Relaxed structures: I41/amd LuPO4(100) on C2/c Y2GeO5(20-1)

3 cells of LuPO4(100) on 2 of Y2GeO5(20-1), with [010] along [010]; the film is strained by +2.0% and +1.4% in the plane and −0.7% along its normal. The learned potential PET-MAD placed the film on the substrate, for up to three pairs of terminations. DFT then relaxed up to 6 Å on each side of the interface, with the rest of the substrate held and the rest of the film rigid, and the same atoms of each slab alone.

The interface (20 Ge, 36 Lu, 244 O, 36 P and 40 Y atoms), relaxed in r2SCAN+rVV10:
376
Lattice="6.8037 0 0 0 18.0887 0 0 0 51.2" pbc="T T F"
O 0.301 5.425 6.857
O 3.703 14.469 6.857
O 6.477 1.491 7.58
O 3.075 10.535 7.58
O 6.332 7.994 7.948
O 2.93 17.039 7.948
Y 1.761 0.901 7.951
O 1.775 3.167 7.993
Ge 0.658 6.602 8.048
Y 5.163 9.945 7.951
O 5.177 12.211 7.993
Ge 4.06 15.646 8.048
Y 6.46 3.691 8.107
Y 3.058 12.735 8.107
O 4.326 4.53 8.41
O 0.924 13.574 8.41
O 2.235 7.182 8.623
O 5.637 16.227 8.623
O 3.589 1.698 8.991
Ge 3.144 3.412 9.048
O 0.187 10.742 8.991
Ge 6.546 12.457 9.048
Y 4.579 6.673 9.103
Y 1.177 15.717 9.103
Y 5.419 0.47 9.169
Y 2.018 9.514 9.169
O 6.78 5.779 9.511
O 3.378 14.824 9.511
O 4.217 8.91 9.564
O 0.815 17.954 9.564
O 5.957 2.582 10.078
O 2.555 11.627 10.078
O 2.55 3.971 10.588
O 5.952 13.016 10.588
O 4.052 6.583 11.146
O 0.65 15.627 11.146
Y 1.677 5.991 11.309
Y 5.079 15.036 11.309
O 2.001 8.642 11.443
O 5.403 17.686 11.443
Ge 6.177 2.994 11.739
Ge 2.775 12.038 11.739
Y 4.265 8.83 11.775
Y 0.863 17.874 11.775
O 2.874 0.806 11.943
O 6.276 9.851 11.943
O 0.079 4.545 12.116
O 3.481 13.589 12.116
O 0.011 7.137 12.395
O 3.413 16.181 12.395
O 0.49 1.869 12.452
O 3.892 10.913 12.452
Y 2.511 2.922 12.612
Ge 0.647 8.757 12.603
Y 5.913 11.966 12.612
Ge 4.049 17.801 12.603
O 4.769 3.102 12.809
O 1.368 12.147 12.809
Y 5.051 5.701 12.931
Y 1.649 14.745 12.931
O 2.731 5.162 13.151
O 6.133 14.207 13.151
O 4.457 7.795 13.735
O 1.055 16.839 13.735
O 4.457 0.207 14.213
O 1.055 9.251 14.213
O 2.731 2.84 14.798
O 6.133 11.884 14.798
Y 5.051 2.301 15.017
Y 1.649 11.345 15.017
O 4.769 4.9 15.14
O 1.368 13.944 15.14
Y 2.511 5.08 15.336
Ge 4.049 8.29 15.346
Y 5.913 14.124 15.336
Ge 0.647 17.334 15.346
O 0.49 6.133 15.496
O 3.892 15.177 15.496
O 0.011 0.865 15.554
O 3.413 9.909 15.554
O 6.792 3.41 16.027
O 3.39 12.454 16.027
O 2.912 7.186 16.085
O 6.314 16.23 16.085
Ge 6.157 5.029 16.235
Y 0.891 8.239 16.245
Ge 2.755 14.074 16.235
Y 4.293 17.283 16.245
O 5.436 8.419 16.442
O 2.034 17.464 16.442
Y 1.752 1.973 16.564
Y 5.154 11.018 16.564
O 4.072 1.435 16.783
O 0.671 10.479 16.783
O 2.347 4.068 17.368
O 5.749 13.112 17.368
O 5.749 5.524 17.846
O 2.347 14.568 17.846
O 0.671 8.157 18.431
O 4.072 17.201 18.431
Y 5.154 7.618 18.65
Y 1.752 16.663 18.65
O 2.034 1.172 18.772
O 5.436 10.217 18.772
Y 4.293 1.353 18.969
Ge 2.755 4.562 18.979
Y 0.891 10.397 18.969
Ge 6.157 13.607 18.979
O 6.314 2.406 19.129
O 2.912 11.45 19.129
O 3.426 6.166 19.204
O 6.802 15.218 19.164
O 6.674 17.833 19.367
O 3.897 3.424 19.616
O 3.366 8.759 19.554
O 0.532 12.5 19.638
Ge 0.608 1.268 19.794
Y 5.855 4.538 19.823
Ge 4.039 10.347 19.842
Y 2.537 13.522 19.86
O 1.328 4.716 20.029
O 4.819 13.643 20.123
Y 5.098 16.359 20.141
Y 1.681 7.293 20.231
O 2.829 15.702 20.382
O 6.217 6.843 20.507
O 4.153 0.181 21.03
O 1.255 9.444 21.212
O 0.875 1.736 21.424
O 4.357 10.819 21.482
O 6.015 4.468 21.947
O 0.605 16.941 21.928
O 2.934 13.375 22.075
Y 1.361 3.785 22.232
O 3.357 4.601 22.19
O 3.878 7.478 22.271
Y 5.036 12.888 22.363
O 4.957 15.429 22.412
Y 2.653 15.638 22.5
O 1.432 6.429 22.577
O 0.064 11.715 22.62
Ge 3.967 0.723 22.686
Y 6.067 6.694 22.727
Ge 0.423 10.001 22.656
O 0.674 14.387 22.745
O 2.892 2.102 22.938
Ge 3.107 6.115 23.004
Ge 6.55 15.839 23.007
O 5.907 8.971 23.068
O 5.545 1.297 23.169
Y 3.745 9.539 23.234
Y 0.907 0.61 23.337
Y 4.946 3.472 23.551
O 3.103 17.561 23.642
Y 1.813 12.621 23.769
O 1.566 10.18 24.028
O 0.283 4.152 24.196
O 3.966 11.565 24.188
O 4.211 5.58 24.318
O 0.148 16.744 24.447
O 3.439 14.189 24.738
O 3.781 8.01 25.072
O 0.423 7.911 25.166
O 0.383 13.959 25.227
O 3.845 1.576 25.31
O 0.474 1.784 25.261
P 3.688 14.783 26.132
O 4.916 15.728 26.149
O 1.714 12.123 26.229
O 5.061 3.545 26.258
Lu 0.506 3.986 26.256
O 1.722 6.039 26.329
Lu 0.593 9.915 26.267
Lu 3.978 11.608 26.346
P 3.848 2.577 26.445
O 2.688 3.59 26.399
Lu 3.905 5.627 26.438
P 0.505 6.995 26.377
P 3.916 8.692 26.418
O 5.156 9.616 26.426
O 6.14 11.982 26.419
P 0.454 13.032 26.438
O 2.53 15.752 26.444
Lu 3.784 17.728 26.408
O 6.112 6.027 26.47
Lu 0.333 16.082 26.452
O 1.605 0.001 26.578
O 5.989 0.048 26.64
P 0.41 0.974 26.552
O 2.752 9.695 26.597
O 3.863 13.668 27.199
O 3.941 7.606 27.517
O 0.446 2.064 27.635
O 0.581 8.019 27.556
O 0.462 13.999 27.627
O 3.859 1.664 27.681
O 0.542 4.592 28.543
O 0.563 10.613 28.517
O 3.926 17.118 28.539
O 3.949 5.025 28.553
O 3.968 11.133 28.559
O 0.47 16.608 28.582
O 1.723 0.498 29.714
O 6.121 0.526 29.748
Lu 0.53 2.59 29.746
O 5.136 3.068 29.747
P 3.941 4.042 29.746
P 0.538 5.575 29.72
O 1.75 6.545 29.737
O 6.149 6.568 29.722
Lu 3.951 7.072 29.735
Lu 0.554 8.585 29.714
O 2.756 9.129 29.703
O 5.151 9.116 29.69
P 3.959 10.101 29.715
P 0.536 11.592 29.713
O 1.743 12.57 29.726
O 6.139 12.574 29.724
Lu 3.935 13.105 29.719
O 2.731 15.14 29.704
O 5.117 15.117 29.678
P 3.932 16.119 29.714
P 0.507 17.637 29.737
Lu 3.929 1.044 29.763
O 2.728 3.093 29.771
Lu 0.531 14.614 29.76
O 0.51 4.599 30.927
O 3.97 5.028 30.927
O 0.51 10.629 30.927
O 3.97 11.058 30.927
O 0.51 16.658 30.927
O 3.97 17.087 30.927
O 3.914 1.584 31.875
O 0.562 2.014 31.876
O 3.914 7.613 31.875
O 0.562 8.044 31.876
O 3.914 13.643 31.875
O 0.562 14.073 31.876
O 1.728 0.067 33.065
O 6.127 0.087 33.068
P 0.537 1.037 33.067
P 3.94 2.56 33.066
O 2.75 3.533 33.065
O 5.154 3.511 33.069
Lu 0.539 4.054 33.067
Lu 3.934 5.571 33.068
O 1.728 6.097 33.065
O 6.127 6.117 33.068
P 0.537 7.066 33.067
P 3.94 8.59 33.066
O 5.154 9.54 33.069
O 2.75 9.562 33.065
Lu 0.539 10.083 33.067
Lu 3.934 11.6 33.068
O 1.728 12.126 33.065
O 6.127 12.146 33.068
P 0.537 13.096 33.067
P 3.94 14.619 33.066
O 2.75 15.592 33.065
O 5.154 15.57 33.069
Lu 0.539 16.113 33.067
Lu 3.934 17.63 33.068
O 3.912 1.584 34.258
O 0.568 2.013 34.258
O 3.912 7.614 34.258
O 0.568 8.043 34.258
O 3.912 13.643 34.258
O 0.568 14.072 34.258
O 0.512 4.598 35.206
O 3.964 5.029 35.207
O 0.512 10.628 35.206
O 3.964 11.059 35.207
O 0.512 16.657 35.206
O 3.964 17.088 35.207
O 1.752 0.496 36.4
O 6.152 0.518 36.396
Lu 3.941 1.039 36.398
Lu 0.532 2.556 36.399
O 2.725 3.102 36.399
O 5.13 3.082 36.396
P 3.939 4.052 36.398
P 0.538 5.575 36.397
O 1.752 6.526 36.4
O 6.152 6.548 36.396
Lu 3.941 7.068 36.398
Lu 0.532 8.585 36.399
O 2.725 9.132 36.399
O 5.13 9.112 36.396
P 3.939 10.081 36.398
P 0.538 11.604 36.397
O 1.752 12.555 36.4
O 6.152 12.577 36.396
Lu 3.941 13.098 36.398
Lu 0.532 14.615 36.399
O 5.13 15.141 36.396
O 2.725 15.161 36.399
P 3.939 16.111 36.398
P 0.538 17.634 36.397
O 0.51 4.599 37.59
O 3.97 5.028 37.59
O 0.51 10.629 37.59
O 3.97 11.058 37.59
O 0.51 16.658 37.59
O 3.97 17.087 37.59
O 3.914 1.584 38.537
O 0.562 2.014 38.538
O 3.914 7.613 38.537
O 0.562 8.044 38.538
O 3.914 13.643 38.537
O 0.562 14.073 38.538
O 1.741 0.084 39.747
O 6.138 0.097 39.739
P 0.544 1.052 39.74
P 3.933 2.544 39.74
O 2.736 3.513 39.748
O 5.141 3.5 39.738
O 1.741 6.113 39.747
O 6.138 6.127 39.739
P 0.544 7.082 39.74
P 3.933 8.574 39.74
O 2.736 9.542 39.748
O 5.141 9.529 39.738
O 1.741 12.143 39.747
O 6.138 12.156 39.739
P 0.544 13.111 39.74
P 3.933 14.603 39.74
O 2.736 15.572 39.748
O 5.141 15.559 39.738
Lu 0.537 4.082 39.756
Lu 3.941 5.545 39.755
Lu 0.537 10.111 39.756
Lu 3.941 11.575 39.755
Lu 0.537 16.141 39.756
Lu 3.941 17.605 39.755
O 3.937 1.553 40.927
O 0.539 2.043 40.927
O 3.937 7.583 40.927
O 0.539 8.072 40.927
O 3.937 13.612 40.927
O 0.539 14.102 40.927
O 0.536 4.674 41.898
O 3.944 4.947 41.898
O 0.536 10.704 41.898
O 3.944 10.977 41.898
O 0.536 16.733 41.898
O 3.944 17.007 41.898
Lu 3.943 0.935 43.047
Lu 0.541 2.654 43.047
Lu 3.943 6.965 43.047
Lu 0.541 8.684 43.047
Lu 3.943 12.995 43.047
Lu 0.541 14.713 43.047
O 1.725 0.57 43.184
O 6.159 0.572 43.188
O 2.757 3.022 43.185
O 5.128 3.021 43.186
P 3.943 4.033 43.18
P 0.539 5.588 43.18
O 1.725 6.6 43.184
O 6.159 6.602 43.188
O 2.757 9.051 43.185
O 5.128 9.051 43.186
P 3.943 10.063 43.18
P 0.539 11.618 43.18
O 1.725 12.629 43.184
O 6.159 12.631 43.188
O 2.757 15.081 43.185
O 5.128 15.081 43.186
P 3.943 16.092 43.18
P 0.539 17.647 43.18
O 0.541 4.558 44.284
O 3.94 5.064 44.284
O 0.541 10.588 44.284
O 3.94 11.094 44.284
O 0.541 16.617 44.284
O 3.94 17.123 44.284

The strained slab of I41/amd LuPO4(100) alone (36 Lu, 144 O and 36 P atoms), relaxed in r2SCAN+rVV10:
216
Lattice="6.8037 0 0 0 18.0887 0 0 0 33.6" pbc="T T F"
O 3.953 1.536 7.294
O 0.549 2.058 7.294
O 3.953 7.565 7.294
O 0.549 8.087 7.294
O 3.953 13.595 7.294
O 0.549 14.117 7.294
O 1.735 0.001 8.384
O 6.169 0.003 8.388
P 0.551 1.021 8.394
P 3.951 2.573 8.393
O 2.767 3.593 8.384
O 5.137 3.591 8.388
O 1.735 6.03 8.384
O 6.169 6.032 8.388
P 0.551 7.05 8.394
P 3.951 8.602 8.393
O 2.767 9.623 8.384
O 5.137 9.62 8.388
O 1.735 12.06 8.384
O 6.169 12.062 8.388
P 0.551 13.08 8.394
P 3.951 14.632 8.393
O 5.137 15.65 8.388
O 2.767 15.652 8.384
Lu 0.55 3.949 8.523
Lu 3.952 5.674 8.523
Lu 0.55 9.979 8.523
Lu 3.952 11.703 8.523
Lu 0.55 16.009 8.523
Lu 3.952 17.733 8.523
O 3.946 1.65 9.672
O 0.555 1.944 9.673
O 3.946 7.679 9.672
O 0.555 7.974 9.673
O 3.946 13.709 9.672
O 0.555 14.003 9.673
O 0.547 4.564 10.615
O 3.953 5.06 10.615
O 0.546 10.593 10.615
O 3.953 11.089 10.615
O 0.546 16.623 10.615
O 3.953 17.119 10.615
O 1.753 0.496 11.802
O 6.148 0.512 11.789
Lu 3.95 1.058 11.798
Lu 0.549 2.536 11.798
O 2.745 3.098 11.802
O 5.155 3.082 11.79
P 3.956 4.056 11.799
P 0.542 5.568 11.798
O 1.753 6.526 11.802
O 6.148 6.541 11.789
Lu 3.95 7.088 11.798
Lu 0.549 8.565 11.798
O 2.745 9.128 11.802
O 5.155 9.112 11.79
P 3.956 10.086 11.799
P 0.542 11.597 11.798
O 1.753 12.555 11.802
O 6.148 12.571 11.789
Lu 3.95 13.117 11.798
Lu 0.549 14.595 11.798
O 5.155 15.141 11.79
O 2.745 15.157 11.802
P 3.956 16.115 11.799
P 0.542 17.627 11.798
O 0.519 4.597 12.995
O 3.979 5.026 12.995
O 0.519 10.627 12.995
O 3.979 11.056 12.995
O 0.519 16.657 12.995
O 3.979 17.085 12.995
O 3.923 1.582 13.943
O 0.571 2.012 13.944
O 3.923 7.611 13.943
O 0.571 8.042 13.944
O 3.923 13.641 13.943
O 0.571 14.072 13.944
O 1.737 0.065 15.133
O 6.136 0.086 15.136
P 0.547 1.035 15.135
P 3.949 2.558 15.134
O 2.76 3.531 15.133
O 5.163 3.509 15.136
Lu 0.548 4.052 15.135
Lu 3.943 5.569 15.136
O 1.737 6.095 15.133
O 6.136 6.115 15.136
P 0.547 7.065 15.135
P 3.949 8.588 15.134
O 5.163 9.539 15.136
O 2.76 9.56 15.133
Lu 0.548 10.081 15.135
Lu 3.943 11.598 15.136
O 1.737 12.124 15.133
O 6.136 12.145 15.136
P 0.547 13.094 15.135
P 3.949 14.617 15.134
O 2.76 15.59 15.133
O 5.163 15.568 15.136
Lu 0.548 16.111 15.135
Lu 3.943 17.628 15.136
O 3.921 1.583 16.326
O 0.577 2.012 16.326
O 3.921 7.612 16.326
O 0.577 8.041 16.326
O 3.921 13.642 16.326
O 0.577 14.071 16.326
O 0.521 4.597 17.274
O 3.973 5.027 17.275
O 0.521 10.626 17.274
O 3.973 11.057 17.275
O 0.521 16.656 17.274
O 3.973 17.086 17.275
O 1.761 0.494 18.468
O 6.161 0.516 18.464
Lu 3.95 1.037 18.466
Lu 0.541 2.554 18.467
O 2.734 3.1 18.467
O 5.139 3.08 18.464
P 3.949 4.05 18.466
P 0.547 5.573 18.465
O 1.761 6.524 18.468
O 6.161 6.546 18.464
Lu 3.95 7.067 18.466
Lu 0.541 8.584 18.467
O 2.734 9.13 18.467
O 5.139 9.11 18.464
P 3.949 10.079 18.466
P 0.547 11.603 18.465
O 1.761 12.553 18.468
O 6.161 12.575 18.464
Lu 3.95 13.096 18.466
Lu 0.541 14.613 18.467
O 5.139 15.139 18.464
O 2.734 15.159 18.467
P 3.949 16.109 18.466
P 0.547 17.632 18.465
O 0.519 4.597 19.657
O 3.979 5.026 19.657
O 0.519 10.627 19.657
O 3.979 11.056 19.657
O 0.519 16.657 19.657
O 3.979 17.085 19.657
O 3.923 1.582 20.605
O 0.571 2.012 20.606
O 3.923 7.611 20.605
O 0.571 8.042 20.606
O 3.923 13.641 20.605
O 0.571 14.072 20.606
O 1.75 0.082 21.815
O 6.147 0.096 21.806
P 0.553 1.05 21.808
P 3.942 2.542 21.808
O 2.745 3.511 21.816
O 5.151 3.498 21.806
Lu 0.546 4.08 21.824
Lu 3.95 5.544 21.823
O 1.75 6.111 21.815
O 6.147 6.125 21.806
P 0.553 7.08 21.808
P 3.942 8.572 21.808
O 2.745 9.541 21.816
O 5.151 9.527 21.806
Lu 0.546 10.11 21.824
Lu 3.95 11.573 21.823
O 1.75 12.141 21.815
O 6.147 12.155 21.806
P 0.553 13.11 21.808
P 3.942 14.601 21.808
O 2.745 15.57 21.816
O 5.151 15.557 21.806
Lu 0.546 16.139 21.824
Lu 3.95 17.603 21.823
O 3.946 1.551 22.995
O 0.548 2.041 22.995
O 3.946 7.581 22.995
O 0.548 8.07 22.995
O 3.946 13.611 22.995
O 0.548 14.1 22.995
O 0.545 4.673 23.966
O 3.954 4.946 23.966
O 0.545 10.702 23.966
O 3.954 10.975 23.966
O 0.545 16.732 23.966
O 3.954 17.005 23.966
Lu 3.952 0.934 25.115
Lu 0.55 2.652 25.115
Lu 3.952 6.963 25.115
Lu 0.55 8.682 25.115
Lu 3.952 12.993 25.115
Lu 0.55 14.712 25.115
P 3.952 4.031 25.248
P 0.548 5.586 25.248
P 3.952 10.061 25.248
P 0.548 11.616 25.248
P 3.952 16.09 25.248
P 0.548 17.645 25.248
O 1.734 0.568 25.252
O 6.168 0.57 25.256
O 2.766 3.02 25.253
O 5.137 3.02 25.254
O 1.734 6.598 25.252
O 6.168 6.6 25.256
O 2.766 9.049 25.253
O 5.137 9.049 25.254
O 1.734 12.627 25.252
O 6.168 12.63 25.256
O 2.766 15.079 25.253
O 5.137 15.079 25.254
O 0.55 4.556 26.352
O 3.949 5.062 26.352
O 0.55 10.586 26.352
O 3.949 11.092 26.352
O 0.55 16.616 26.352
O 3.949 17.121 26.352
